Relaxed structures: Fm-3m RbI(110) on Pnma BaI2(100)

3 cells of RbI(110) on 2 of BaI2(100), with [1-10] along [010]; the film is strained by +2.2% and −2.5% in the plane and −0.6% along its normal. The learned potential PET-MAD placed the film on the substrate, for up to three pairs of terminations. DFT then relaxed up to 6 Å on each side of the interface, with the rest of the substrate held and the rest of the film rigid, and the same atoms of each slab alone.

The interface (20 Ba, 61 I and 21 Rb atoms), relaxed in r2SCAN+rVV10:
102
Lattice="5.2851 0 0 0 21.3923 0 0 0 51.84" pbc="T T F"
I 1.314 3.275 6.627
I 1.314 13.971 6.627
I 1.319 9.797 6.915
I 1.319 20.493 6.915
Ba 3.964 1.342 8.107
Ba 3.964 12.038 8.107
Ba 1.319 6.674 8.458
Ba 1.319 17.37 8.458
I 3.966 4.678 9.275
I 3.966 15.374 9.275
I 3.97 8.885 10.155
I 3.97 19.581 10.155
I 1.318 1.715 10.724
I 1.318 12.411 10.724
I 1.321 6.096 11.827
I 1.321 16.792 11.827
Ba 3.964 4.068 12.792
Ba 1.321 9.416 12.76
Ba 3.964 14.764 12.792
Ba 1.321 20.112 12.76
I 3.964 0.748 13.725
I 3.964 11.444 13.725
I 3.964 7.145 14.762
I 3.964 17.841 14.762
I 1.321 3.551 15.238
I 1.321 14.248 15.238
I 1.321 9.948 16.275
I 1.321 20.645 16.275
Ba 3.964 1.28 17.24
Ba 1.321 6.629 17.208
Ba 3.964 11.977 17.24
Ba 1.321 17.325 17.208
I 3.964 4.6 18.173
I 3.964 15.296 18.173
I 3.964 8.899 19.21
I 3.964 19.596 19.21
I 1.321 1.797 19.686
I 1.321 12.493 19.686
I 1.321 6.096 20.723
I 1.321 16.792 20.723
Ba 3.964 4.068 21.688
Ba 1.321 9.416 21.655
Ba 3.964 14.764 21.688
Ba 1.321 20.112 21.655
I 3.964 0.748 22.62
I 3.964 11.444 22.62
I 3.966 7.149 23.531
I 3.962 17.802 23.823
I 1.323 3.51 24.113
I 1.319 14.291 24.328
I 1.325 9.942 25.104
I 1.321 20.771 25.14
Ba 1.325 6.599 25.887
Ba 3.963 1.399 25.976
Ba 3.969 11.795 26.359
Ba 1.319 17.464 26.46
I 3.969 4.596 27.146
I 3.964 15.15 27.577
I 3.967 8.341 27.801
I 3.964 19.901 27.893
I 1.323 11.212 28.934
I 1.331 3.139 29.945
Rb 1.329 6.7 29.959
I 1.322 17.666 30.02
Rb 1.325 14.35 30.147
Rb 1.322 21.102 30.131
Rb 3.978 10.538 31.975
Rb 3.973 3.349 32.408
I 3.971 6.999 32.4
I 3.968 14.03 32.517
Rb 3.967 17.646 32.46
I 3.967 21.186 32.555
I 1.327 3.387 34.969
Rb 1.327 6.953 34.969
I 1.327 10.518 34.969
Rb 1.327 14.084 34.969
I 1.327 17.649 34.969
Rb 1.327 21.214 34.969
Rb 3.969 3.387 37.541
I 3.969 6.953 37.541
Rb 3.969 10.518 37.541
I 3.969 14.084 37.541
Rb 3.969 17.649 37.541
I 3.969 21.214 37.541
I 1.327 3.387 40.112
Rb 1.327 6.953 40.112
I 1.327 10.518 40.112
Rb 1.327 14.084 40.112
I 1.327 17.649 40.112
Rb 1.327 21.214 40.112
Rb 3.973 3.391 42.704
I 3.967 6.958 42.716
Rb 3.973 10.521 42.704
I 3.967 14.088 42.716
Rb 3.973 17.652 42.704
I 3.967 21.219 42.716
Rb 1.327 6.954 45.131
Rb 1.327 14.085 45.131
Rb 1.327 21.215 45.131
I 1.33 3.391 45.196
I 1.33 10.522 45.196
I 1.33 17.653 45.196

The strained slab of Fm-3m RbI(110) alone (21 I and 21 Rb atoms), relaxed in r2SCAN+rVV10:
42
Lattice="5.2851 0 0 0 21.3923 0 0 0 28.8" pbc="T T F"
I 1.342 3.408 6.74
I 1.329 17.675 6.741
Rb 1.329 6.963 6.822
I 1.323 10.536 6.753
Rb 1.329 14.112 6.844
Rb 1.319 21.238 6.824
Rb 3.977 3.397 9.231
I 3.97 6.962 9.243
Rb 3.968 10.528 9.236
Rb 3.97 17.661 9.23
I 3.965 21.226 9.244
I 3.97 14.099 9.259
I 1.328 3.394 11.833
Rb 1.328 6.959 11.833
I 1.328 10.524 11.833
Rb 1.328 14.09 11.833
I 1.328 17.655 11.833
Rb 1.328 21.221 11.833
Rb 3.97 3.394 14.405
I 3.97 6.959 14.405
Rb 3.97 10.524 14.405
I 3.97 14.09 14.405
Rb 3.97 17.655 14.405
I 3.97 21.221 14.405
I 1.328 3.394 16.976
Rb 1.328 6.959 16.976
I 1.328 10.524 16.976
Rb 1.328 14.09 16.976
I 1.328 17.655 16.976
Rb 1.328 21.221 16.976
Rb 3.974 3.397 19.568
I 3.968 6.964 19.58
Rb 3.974 10.528 19.568
I 3.968 14.095 19.58
Rb 3.974 17.658 19.568
I 3.968 21.226 19.58
Rb 1.328 6.96 21.995
Rb 1.328 14.091 21.995
Rb 1.328 21.222 21.995
I 1.331 3.397 22.06
I 1.331 10.528 22.06
I 1.331 17.659 22.06

The interface (20 Ba, 61 I and 21 Rb atoms), relaxed in r2SCAN+rVV10:
102
Lattice="5.2851 0 0 0 21.3923 0 0 0 53.76" pbc="T T F"
I 3.967 7.319 6.957
I 3.967 18.015 6.957
I 1.327 10.52 7.859
I 1.327 21.216 7.859
Ba 1.323 7.028 9.036
Ba 1.323 17.724 9.036
Ba 3.968 1.18 9.467
Ba 3.968 11.876 9.467
I 3.965 4.558 9.91
I 3.965 15.254 9.91
I 3.965 8.873 11.145
I 3.965 19.569 11.145
I 1.325 1.843 11.752
I 1.325 12.539 11.752
I 1.321 6.096 12.634
I 1.321 16.792 12.634
Ba 3.964 4.068 13.599
Ba 1.321 9.416 13.566
Ba 3.964 14.764 13.599
Ba 1.321 20.112 13.566
I 3.964 0.748 14.531
I 3.964 11.444 14.531
I 3.964 7.145 15.569
I 3.964 17.841 15.569
I 1.321 3.551 16.044
I 1.321 14.248 16.044
I 1.321 9.948 17.081
I 1.321 20.645 17.081
Ba 3.964 1.28 18.046
Ba 1.321 6.629 18.014
Ba 3.964 11.977 18.046
Ba 1.321 17.325 18.014
I 3.964 4.6 18.979
I 3.964 15.296 18.979
I 3.964 8.899 20.016
I 3.964 19.596 20.016
I 1.321 1.797 20.492
I 1.321 12.493 20.492
I 1.321 6.096 21.529
I 1.321 16.792 21.529
Ba 3.964 4.068 22.494
Ba 1.321 9.416 22.462
Ba 3.964 14.764 22.494
Ba 1.321 20.112 22.462
I 3.964 0.748 23.427
I 3.964 11.444 23.427
I 3.963 7.256 24.279
I 3.963 17.932 24.291
I 1.322 3.534 24.875
I 1.32 14.219 24.934
I 1.318 9.937 26.078
I 1.316 20.621 26.274
Ba 1.321 6.564 26.608
Ba 1.32 17.264 26.55
Ba 3.952 12.332 26.956
Ba 3.954 1.483 27.274
I 3.962 5.013 27.89
I 3.962 15.858 28.114
I 1.306 12.405 29.127
I 1.31 2.376 29.167
I 3.947 21.167 30.841
I 3.903 7.299 31.308
Rb 3.939 3.66 31.429
Rb 3.931 10.836 31.573
Rb 3.931 17.73 31.599
I 3.929 14.314 31.82
Rb 1.293 0.048 33.674
I 1.29 3.586 33.933
Rb 1.272 7.182 33.858
I 1.286 10.72 34.027
I 1.287 17.914 33.998
Rb 1.285 14.289 34.102
I 3.928 0.045 36.515
Rb 3.928 3.61 36.515
I 3.928 7.176 36.515
Rb 3.928 10.741 36.515
I 3.928 14.306 36.515
Rb 3.928 17.872 36.515
Rb 1.285 0.045 39.087
I 1.285 3.61 39.087
Rb 1.285 7.176 39.087
I 1.285 10.741 39.087
Rb 1.285 14.306 39.087
I 1.285 17.872 39.087
I 3.928 0.045 41.658
Rb 3.928 3.61 41.658
I 3.928 7.176 41.658
Rb 3.928 10.741 41.658
I 3.928 14.306 41.658
Rb 3.928 17.872 41.658
Rb 1.289 0.048 44.25
Rb 1.289 7.179 44.25
Rb 1.289 14.309 44.25
I 1.283 3.615 44.262
I 1.283 10.746 44.262
I 1.283 17.877 44.262
I 3.931 0.049 46.742
Rb 3.928 3.611 46.677
I 3.931 7.179 46.742
Rb 3.928 10.742 46.677
I 3.931 14.31 46.742
Rb 3.928 17.873 46.677
